Relaxed point defects in TaON (C2/m)

Each is one defect in a periodic cell, named by the atoms that it adds and removes. Nearby atoms may have rearranged, and its site needn't be the most stable one. Unless it was free, the lattice is the bulk crystal's, which may come from another functional.

One interstitial Cd atom (CdN48O48Ta48, charge +2), relaxed in r2SCAN:
145
Lattice="13.0623 0 -0.0177 2.0328 11.5718 -6.4071 -2.0328 11.5718 6.4071" pbc="T T T"
N 14.114 11.57 -5.549
N 5.119 11.564 -5.448
Ta 5.705 9.625 -5.16
Ta 12.248 11.564 -5.171
Ta 5.673 13.488 -5.199
O 3.367 9.639 -5.062
Ta 9.476 9.625 -5.086
Ta 2.948 11.562 -5.076
Ta 9.513 13.479 -5.139
O 9.883 11.577 -5.005
O 3.396 13.498 -5.041
Cd 7.553 15.432 -3.415
O 12.262 7.709 -3.264
O 5.729 9.611 -3.252
O 12.264 11.57 -3.265
O 5.896 13.699 -3.253
O 12.253 15.429 -3.266
O 5.895 17.157 -3.253
O 9.336 5.786 -3.181
O 2.837 7.711 -3.167
O 9.362 9.619 -3.176
O 2.83 11.571 -3.167
O 9.192 13.7 -3.183
O 2.842 15.43 -3.165
O 9.194 17.159 -3.183
O 5.188 3.857 -1.376
O 11.719 5.786 -1.368
O 11.726 9.641 -1.37
O 5.209 11.582 -1.427
Ta 12.145 11.567 -1.355
O 11.7 13.5 -1.394
Ta 12.144 15.429 -1.352
O 11.7 17.359 -1.393
O 5.209 19.277 -1.427
Ta 12.145 19.292 -1.355
Ta 2.859 3.857 -1.269
Ta 12.149 3.858 -1.347
Ta 5.617 5.78 -1.343
Ta 9.408 5.788 -1.277
Ta 2.862 7.728 -1.266
O 5.199 7.706 -1.33
Ta 12.153 7.716 -1.35
Ta 5.618 9.635 -1.343
Ta 9.388 9.632 -1.269
Ta 2.849 11.57 -1.26
Ta 5.598 13.491 -1.302
Ta 2.857 15.429 -1.257
O 5.183 15.429 -1.323
Ta 5.597 17.367 -1.304
Ta 2.849 19.288 -1.261
Ta 9.405 13.495 -1.242
Ta 9.405 17.364 -1.24
N 9.988 3.858 -0.963
N 9.993 7.71 -0.958
N 3.458 9.647 -0.951
N 9.975 11.57 -0.983
N 3.452 13.498 -0.952
N 3.452 17.361 -0.952
N 9.975 19.289 -0.983
N 3.458 21.212 -0.951
N 3.461 1.925 -0.945
N 7.523 1.906 -0.868
N 0.99 3.856 -0.877
N 3.461 5.79 -0.944
N 7.524 5.807 -0.868
N 0.994 7.712 -0.875
N 7.517 9.62 -0.883
N 0.981 11.574 -0.882
N 7.519 13.547 -0.89
N 0.983 15.429 -0.883
N 9.987 15.429 -0.95
N 7.519 17.31 -0.891
N 0.982 19.284 -0.882
N 7.517 21.238 -0.883
N 12.068 11.579 0.849
N 5.538 13.492 0.85
N 5.538 17.369 0.85
N 12.068 19.282 0.85
N 9.61 1.924 0.929
N 5.539 2.027 0.889
N 3.069 3.857 0.929
N 12.078 3.858 0.861
N 5.54 5.688 0.891
N 9.61 5.791 0.93
N 12.081 7.719 0.858
N 9.604 9.643 0.928
N 5.543 9.676 0.862
N 3.07 11.58 0.934
N 9.603 13.5 0.922
N 3.072 15.43 0.939
N 12.072 15.43 0.853
N 9.603 17.359 0.921
N 3.07 19.279 0.934
N 5.544 21.185 0.862
N 9.605 21.216 0.928
N 3.086 7.723 0.96
Ta 10.204 3.857 1.236
Ta 3.641 5.799 1.205
Ta 10.215 7.724 1.236
Ta 3.672 9.662 1.247
Ta 10.2 11.568 1.238
Ta 3.658 13.502 1.249
Ta 10.204 15.429 1.242
Ta 3.658 17.357 1.249
Ta 10.2 19.292 1.239
Ta 0.914 3.858 1.331
O 7.879 3.857 1.303
Ta 7.481 5.808 1.27
Ta 0.916 7.725 1.331
O 1.334 9.649 1.345
Ta 7.443 9.662 1.321
Ta 0.908 11.575 1.323
O 7.867 11.58 1.325
O 1.341 13.502 1.349
Ta 7.445 13.508 1.315
Ta 0.912 15.429 1.321
O 7.872 15.43 1.349
O 1.34 17.357 1.348
Ta 7.444 17.351 1.315
Ta 0.908 19.284 1.323
O 7.866 19.279 1.324
O 1.362 5.789 1.365
O 7.849 7.711 1.402
O 10.231 7.716 3.142
O 10.23 11.576 3.142
O 10.227 15.43 3.147
O 0.798 7.717 3.24
O 3.695 9.675 3.155
O 7.33 9.669 3.231
O 0.803 11.576 3.24
O 3.725 13.501 3.16
O 7.303 13.502 3.226
O 0.8 15.431 3.237
O 3.724 17.356 3.16
O 9.694 9.646 5.037
O 9.686 13.501 5.037
Ta 3.585 9.652 5.065
Ta 7.356 9.654 5.138
Ta 0.829 11.559 5.141
O 3.166 11.58 5.075
Ta 10.12 11.571 5.057
Ta 3.583 13.507 5.065
Ta 7.375 13.499 5.13
N 7.96 11.576 5.449
N -1.039 11.573 5.533

One interstitial Cd atom (CdN48O48Ta48), relaxed in r2SCAN:
145
Lattice="13.0623 0 -0.0177 2.0328 11.5718 -6.4071 -2.0328 11.5718 6.4071" pbc="T T T"
N 5.113 11.589 -5.462
N 14.118 11.574 -5.545
Ta 12.251 11.566 -5.169
Ta 9.48 9.636 -5.087
Ta 5.7 9.664 -5.149
Ta 2.964 11.585 -5.065
O 9.936 11.556 -5.066
O 3.363 13.508 -5.066
Ta 5.729 13.538 -5.114
Ta 9.51 13.465 -5.134
O 3.369 9.652 -5.047
Cd 7.448 15.429 -3.373
O 12.257 7.71 -3.259
O 12.269 11.576 -3.258
O 12.243 15.43 -3.267
O 9.375 5.786 -3.19
O 2.833 7.705 -3.153
O 9.375 9.639 -3.173
O 5.725 9.672 -3.238
O 2.83 11.572 -3.15
O 5.551 13.321 -3.21
O 9.391 13.485 -3.191
O 2.817 15.43 -3.166
O 9.4 17.383 -3.189
Ta 12.146 3.858 -1.355
O 11.729 5.787 -1.371
O 5.184 7.714 -1.381
O 11.731 9.643 -1.364
O 11.719 13.499 -1.364
O 5.2 15.43 -1.398
Ta 12.136 15.43 -1.354
O 11.721 17.36 -1.361
O 5.209 3.858 -1.319
Ta 5.617 5.79 -1.325
Ta 9.407 5.787 -1.277
Ta 12.155 7.716 -1.341
Ta 5.612 9.629 -1.324
Ta 9.393 9.639 -1.262
O 5.174 11.545 -1.271
Ta 12.15 11.569 -1.344
Ta 5.563 13.471 -1.301
Ta 9.394 13.485 -1.265
Ta 2.842 15.43 -1.259
Ta 5.563 17.388 -1.303
Ta 9.395 17.376 -1.264
O 5.174 19.316 -1.267
Ta 12.152 19.29 -1.343
Ta 2.859 3.858 -1.248
Ta 2.863 7.7 -1.235
Ta 2.855 11.554 -1.241
Ta 2.855 19.305 -1.241
N 9.983 3.857 -0.97
N 9.991 7.716 -0.959
N 9.988 11.568 -0.961
N 9.973 15.43 -0.98
N 9.989 19.292 -0.959
N 3.464 1.941 -0.921
N 7.534 1.93 -0.903
N 0.979 3.857 -0.898
N 3.463 5.774 -0.92
N 7.534 5.781 -0.904
N 0.99 7.709 -0.872
N 3.447 9.63 -0.934
N 7.521 9.637 -0.883
N 0.984 11.562 -0.866
N 3.428 13.499 -0.932
N 7.503 13.5 -0.928
N 0.974 15.429 -0.88
N 3.427 17.36 -0.931
N 7.503 17.361 -0.928
N 0.985 19.297 -0.865
N 3.448 21.229 -0.934
N 7.521 21.221 -0.882
N 5.571 1.816 0.848
N 12.062 3.859 0.85
N 5.572 5.911 0.843
N 9.619 1.928 0.92
N 3.033 3.857 0.933
N 9.618 5.788 0.92
N 3.08 7.699 0.945
N 12.085 7.714 0.863
N 5.544 9.615 0.885
N 9.619 9.649 0.933
N 12.074 11.573 0.866
N 5.531 13.497 0.874
N 9.596 13.501 0.912
N 3.062 15.43 0.944
N 12.064 15.43 0.856
N 5.532 17.363 0.874
N 9.597 17.358 0.913
N 12.075 19.288 0.867
N 5.544 21.246 0.886
N 9.62 21.211 0.933
N 3.072 11.565 0.959
N 3.072 19.294 0.96
Ta 10.201 3.858 1.228
Ta 10.217 7.721 1.239
Ta 10.205 11.571 1.238
Ta 10.192 15.43 1.226
Ta 10.206 19.288 1.24
Ta 0.908 3.858 1.317
O 7.826 3.858 1.325
Ta 3.699 5.747 1.296
O 1.329 5.779 1.34
Ta 7.475 5.82 1.275
Ta 0.931 7.702 1.342
O 7.904 7.731 1.338
Ta 3.667 9.623 1.258
Ta 7.447 9.649 1.32
Ta 0.917 11.563 1.344
O 7.865 11.577 1.324
O 1.327 13.5 1.349
Ta 3.65 13.498 1.258
Ta 7.441 13.502 1.307
Ta 0.907 15.43 1.332
O 7.858 15.429 1.314
O 1.327 17.36 1.349
Ta 3.65 17.361 1.257
Ta 7.441 17.357 1.307
Ta 0.918 19.296 1.345
O 7.865 19.282 1.325
O 1.336 9.636 1.359
O 10.236 7.711 3.15
O 10.225 11.576 3.147
O 10.207 15.429 3.132
O 3.507 5.976 3.198
O 3.691 9.617 3.17
O 7.343 9.649 3.234
O 3.678 13.503 3.164
O 7.341 13.502 3.217
O 0.8 15.43 3.245
O 3.679 17.357 3.163
O 0.797 7.718 3.257
O 0.8 11.583 3.253
O 9.699 9.644 5.043
O 3.153 11.574 5.03
O 9.696 13.5 5.036
Ta 7.36 9.648 5.145
Ta 3.579 9.657 5.083
Ta 10.123 11.571 5.065
Ta 3.584 13.498 5.082
Ta 7.375 13.5 5.13
Ta 0.83 11.587 5.171
N 7.959 11.571 5.449
N -1.043 11.578 5.535

One interstitial Cd atom (CdN48O48Ta48, charge +1, atomic moments summing to 0.7 μB), relaxed in r2SCAN:
145
Lattice="13.0623 0 -0.0177 2.0328 11.5718 -6.4071 -2.0328 11.5718 6.4071" pbc="T T T"
N 5.11 11.568 -5.464
N 14.112 11.568 -5.547
Ta 5.704 9.639 -5.157
Ta 12.244 11.563 -5.17
Ta 5.691 13.488 -5.173
O 3.37 9.642 -5.057
Ta 9.479 9.628 -5.089
Ta 2.95 11.569 -5.075
O 9.908 11.561 -5.062
O 3.374 13.499 -5.06
Ta 9.516 13.472 -5.128
O 12.26 7.71 -3.261
O 12.262 11.573 -3.262
O 12.254 15.429 -3.263
O 9.367 5.782 -3.182
O 2.838 7.711 -3.164
O 5.725 9.638 -3.247
O 9.372 9.636 -3.176
O 2.837 11.574 -3.162
O 5.715 13.486 -3.241
O 9.366 13.512 -3.184
O 2.84 15.43 -3.163
Cd 7.566 15.425 -3.233
O 9.367 17.348 -3.184
O 11.727 5.785 -1.366
O 11.729 9.641 -1.367
O 5.191 11.561 -1.352
O 11.721 13.498 -1.367
O 5.212 15.429 -1.367
O 11.722 17.359 -1.366
O 5.19 19.298 -1.351
Ta 2.862 3.857 -1.254
O 5.196 3.857 -1.343
Ta 12.152 3.857 -1.348
Ta 5.617 5.782 -1.332
Ta 9.406 5.785 -1.272
Ta 2.859 7.717 -1.256
O 5.196 7.707 -1.344
Ta 12.151 7.715 -1.348
Ta 5.618 9.63 -1.335
Ta 9.393 9.637 -1.266
Ta 2.856 11.564 -1.254
Ta 12.15 11.567 -1.349
Ta 5.583 13.475 -1.301
Ta 2.855 15.429 -1.255
Ta 12.145 15.429 -1.349
Ta 5.583 17.382 -1.301
Ta 2.856 19.294 -1.254
Ta 12.15 19.29 -1.349
Ta 9.407 13.485 -1.248
Ta 9.407 17.372 -1.248
N 9.99 3.857 -0.961
N 9.99 7.712 -0.96
N 9.988 11.567 -0.964
N 9.985 15.429 -0.968
N 9.987 19.291 -0.964
N 3.46 1.929 -0.94
N 7.527 1.919 -0.883
N 0.991 3.857 -0.877
N 3.46 5.786 -0.94
N 7.527 5.793 -0.883
N 0.99 7.713 -0.877
N 3.454 9.64 -0.947
N 7.521 9.637 -0.887
N 0.987 11.567 -0.877
N 3.449 13.5 -0.943
N 7.516 13.507 -0.911
N 0.986 15.428 -0.88
N 3.449 17.358 -0.942
N 7.515 17.35 -0.91
N 0.987 19.29 -0.877
N 3.453 21.217 -0.947
N 7.521 21.219 -0.886
N 5.55 1.936 0.893
N 9.616 1.927 0.926
N 12.077 3.858 0.862
N 5.55 5.78 0.893
N 9.616 5.787 0.926
N 3.077 7.719 0.944
N 12.079 7.72 0.86
N 5.544 9.646 0.872
N 9.612 9.646 0.93
N 3.075 11.573 0.944
N 12.075 11.573 0.859
N 5.538 13.494 0.866
N 9.605 13.5 0.922
N 3.073 15.429 0.943
N 12.073 15.429 0.858
N 5.538 17.365 0.866
N 9.605 17.358 0.922
N 3.076 19.285 0.944
N 12.075 19.286 0.859
N 5.544 21.213 0.872
N 9.612 21.212 0.93
N 3.077 3.857 0.952
Ta 10.208 3.857 1.237
Ta 3.658 5.799 1.235
Ta 10.211 7.723 1.237
Ta 3.672 9.648 1.25
Ta 10.207 11.568 1.239
Ta 10.203 15.429 1.236
Ta 10.206 19.29 1.239
Ta 0.918 3.857 1.331
O 7.851 3.857 1.341
O 1.341 5.787 1.346
Ta 7.483 5.813 1.281
Ta 0.917 7.718 1.332
O 7.875 7.725 1.344
O 1.337 9.644 1.35
Ta 7.446 9.658 1.318
Ta 0.915 11.571 1.331
O 7.869 11.58 1.327
O 1.338 13.501 1.349
Ta 3.659 13.501 1.255
Ta 7.446 13.505 1.314
Ta 0.912 15.429 1.33
O 7.869 15.429 1.326
O 1.338 17.357 1.348
Ta 3.659 17.357 1.255
Ta 7.446 17.353 1.314
Ta 0.915 19.287 1.33
O 7.869 19.278 1.327
O 10.229 7.712 3.145
O 10.227 11.575 3.146
O 10.225 15.429 3.143
O 3.681 5.801 3.167
O 0.804 7.713 3.244
O 3.693 9.648 3.16
O 7.339 9.651 3.231
O 0.805 11.576 3.243
O 3.697 13.503 3.165
O 7.334 13.504 3.224
O 0.804 15.43 3.246
O 3.696 17.353 3.165
O 9.696 9.644 5.04
O 9.694 13.501 5.041
Ta 7.36 9.649 5.141
Ta 3.585 9.656 5.073
O 3.163 11.579 5.063
Ta 10.118 11.571 5.059
Ta 3.584 13.504 5.075
Ta 7.373 13.5 5.135
Ta 0.826 11.568 5.151
N 7.957 11.573 5.447
N -1.043 11.572 5.53
